Relaxed structures: F-43m CdS(110) on I-42d CuAlS2(110)

3 cells of CdS(110) on 2 of CuAlS2(110), with [1-1-2] along [1-10]; the film is strained by +4.0% and +2.9% in the plane and −3.4% along its normal. The learned potential PET-MAD placed the film on the substrate, for up to three pairs of terminations. DFT then relaxed up to 6 Å on each side of the interface, with the rest of the substrate held and the rest of the film rigid, and the same atoms of each slab alone.

The interface (20 Al, 33 Cd, 20 Cu and 73 S atoms), relaxed in r2SCAN+rVV10:
146
Lattice="4.3384 6.0726 0 -8.5 6.0726 0 0 0 53.76" pbc="T T F"
S -7.418 5.329 7.173
S -0.998 5.329 7.173
S -3.199 2.352 7.545
S -5.279 8.424 7.545
Al -1.331 3.421 8.094
Cu -5.635 6.247 8.084
Cu 0.784 6.247 8.084
Al -3.411 9.493 8.094
Cu -1.886 5.835 9.193
Cu -3.966 11.908 9.193
S 0.036 2.184 9.354
Al 2.129 3.019 9.375
S -4.165 5.283 9.445
S 2.254 5.283 9.445
S -2.045 8.257 9.354
Al 0.048 9.092 9.375
Cu -1.04 3.022 11.2
Al -5.267 6.083 11.241
Al 1.153 6.083 11.241
S -5.289 8.342 11.24
S 1.13 8.342 11.24
Cu -3.121 9.095 11.2
S -7.402 5.323 11.27
S -0.983 5.323 11.27
Al 0 0 13.113
S 0.008 2.257 13.138
Cu -4.25 3.036 13.113
Cu 2.169 3.036 13.113
S -4.214 5.333 13.088
S 2.205 5.333 13.088
Al -2.081 6.073 13.113
S -2.073 8.33 13.138
S -3.173 2.297 15.003
Al -1.04 3.036 14.979
S -1.033 5.293 14.954
Cu -5.29 6.073 14.979
Cu 1.129 6.073 14.979
S -5.254 8.37 15.003
Al -3.121 9.109 14.979
S -3.114 11.366 14.954
Cu 0 0 16.845
S 0.036 2.297 16.82
Al -4.25 3.036 16.845
Al 2.169 3.036 16.845
Cu -2.081 6.073 16.845
S -2.045 8.37 16.82
S -4.242 5.293 16.869
S 2.177 5.293 16.869
Cu -1.04 3.036 18.71
S -7.423 5.333 18.735
S -1.004 5.333 18.735
Al -5.29 6.073 18.71
Al 1.129 6.073 18.71
S -5.283 8.33 18.686
S 1.136 8.33 18.686
Cu -3.121 9.109 18.71
Cu 2.1 3.048 20.55
S -1.991 8.316 20.507
Al -0.011 0.042 20.553
S -0.062 2.29 20.597
S -4.189 5.32 20.572
S 2.191 5.351 20.585
Al -2.057 6.061 20.583
Cu -4.157 3.006 20.703
Al -3.195 9.137 22.209
S -7.342 5.307 22.312
S -0.99 5.3 22.443
S -5.277 8.358 22.403
Al -1.053 3.03 22.512
Cu -5.111 6.036 22.589
Cu 1.227 6.081 22.564
S -3.212 2.305 22.721
Cu -2.657 6.1 23.718
Cu 4.095 6.183 23.808
S -2.307 8.366 24.071
S 0.242 2.272 24.157
Al -6.169 9.15 24.338
S 2.213 5.3 24.495
Al -0.202 9.061 24.515
S -4.458 5.224 24.652
Cd -3.027 6.886 26.333
S -5.324 8.303 26.336
S -0.5 8.038 26.576
Cd 1.483 6.417 26.681
S -1.193 2.163 26.94
Cd -7.525 7.127 26.905
Cd -4.984 3.792 28.391
S -3.008 5.417 28.443
S -2.89 11.196 28.421
Cd -5.067 9.822 28.463
Cd -1.021 3.82 28.735
S 1.242 5.017 28.725
Cd -7.206 6.75 30.477
Cd 1.337 6.834 30.522
Cd -2.918 6.878 30.547
S -5.086 8.244 30.482
S -0.771 8.314 30.461
S -0.842 2.107 30.641
Cd -5.095 3.782 32.514
Cd -0.815 3.782 32.514
S -7.23 5.224 32.514
S -2.95 5.224 32.514
S 1.329 5.224 32.514
Cd -5.036 9.855 32.514
S -0.84 2.187 34.515
Cd -7.205 6.818 34.516
Cd -2.925 6.818 34.516
Cd 1.354 6.818 34.516
S -5.06 8.26 34.515
S -0.781 8.26 34.515
Cd -5.095 3.782 36.518
Cd -0.815 3.782 36.518
S -7.23 5.224 36.517
S -2.95 5.224 36.517
S 1.329 5.224 36.517
Cd -5.036 9.855 36.518
S -0.84 2.187 38.519
Cd -7.205 6.818 38.519
Cd -2.925 6.818 38.519
Cd 1.354 6.818 38.519
S -5.06 8.26 38.519
S -0.781 8.26 38.519
Cd -5.095 3.782 40.521
Cd -0.815 3.782 40.521
S -7.23 5.224 40.52
S -2.95 5.224 40.52
S 1.329 5.224 40.52
Cd -5.036 9.855 40.521
S -0.835 2.223 42.543
Cd -7.199 6.857 42.463
Cd -2.92 6.857 42.463
Cd 1.36 6.857 42.463
S -5.055 8.296 42.543
S -0.776 8.296 42.543
S -7.219 5.261 44.491
S -2.939 5.261 44.491
S 1.34 5.261 44.491
Cd -5.083 3.833 44.611
Cd -0.804 3.833 44.611
Cd -5.024 9.905 44.611
Cd -7.181 7.272 46.001
Cd -2.901 7.272 46.001
Cd 1.378 7.272 46.001
S -0.822 2.296 46.601
S -5.043 8.369 46.601
S -0.763 8.369 46.601

The strained slab of F-43m CdS(110) alone (33 Cd and 33 S atoms), relaxed in r2SCAN+rVV10:
66
Lattice="4.3384 6.0726 0 -8.5 6.0726 0 0 0 33.6" pbc="T T F"
S -0.844 2.269 6.719
S -5.063 8.341 6.718
S -0.785 8.342 6.717
Cd -7.204 7.25 7.32
Cd -2.924 7.247 7.319
Cd 1.355 7.248 7.319
Cd -5.11 3.813 8.707
Cd -0.83 3.813 8.707
Cd -5.052 9.886 8.707
S -7.246 5.238 8.828
S -2.966 5.236 8.829
S 1.313 5.238 8.829
S -0.86 2.204 10.772
S -5.081 8.276 10.773
S -0.802 8.277 10.772
Cd -7.224 6.838 10.855
Cd -2.945 6.837 10.854
Cd 1.334 6.838 10.855
Cd -5.119 3.761 12.796
Cd -0.84 3.761 12.796
S -7.254 5.202 12.795
S -2.975 5.202 12.795
S 1.305 5.202 12.795
Cd -5.06 9.833 12.796
S -0.864 2.166 14.797
Cd -7.229 6.797 14.797
Cd -2.95 6.797 14.797
Cd 1.329 6.797 14.797
S -5.085 8.239 14.797
S -0.805 8.239 14.797
Cd -5.119 3.761 16.799
Cd -0.84 3.761 16.799
S -7.254 5.202 16.798
S -2.975 5.202 16.798
S 1.305 5.202 16.798
Cd -5.06 9.833 16.799
S -0.864 2.166 18.8
Cd -7.229 6.797 18.801
Cd -2.95 6.797 18.801
Cd 1.329 6.797 18.801
S -5.085 8.239 18.8
S -0.805 8.239 18.8
Cd -5.119 3.761 20.802
Cd -0.84 3.761 20.802
S -7.254 5.202 20.802
S -2.975 5.202 20.802
S 1.305 5.202 20.802
Cd -5.06 9.833 20.802
Cd -7.223 6.835 22.744
Cd -2.944 6.835 22.744
Cd 1.335 6.835 22.744
S -0.859 2.202 22.824
S -5.08 8.274 22.824
S -0.8 8.274 22.824
S -7.243 5.24 24.773
S -2.964 5.24 24.773
S 1.316 5.24 24.773
Cd -5.108 3.811 24.893
Cd -0.828 3.811 24.893
Cd -5.049 9.884 24.893
Cd -7.205 7.25 26.282
Cd -2.926 7.25 26.282
Cd 1.354 7.25 26.282
S -0.847 2.275 26.883
S -5.067 8.347 26.883
S -0.788 8.347 26.883
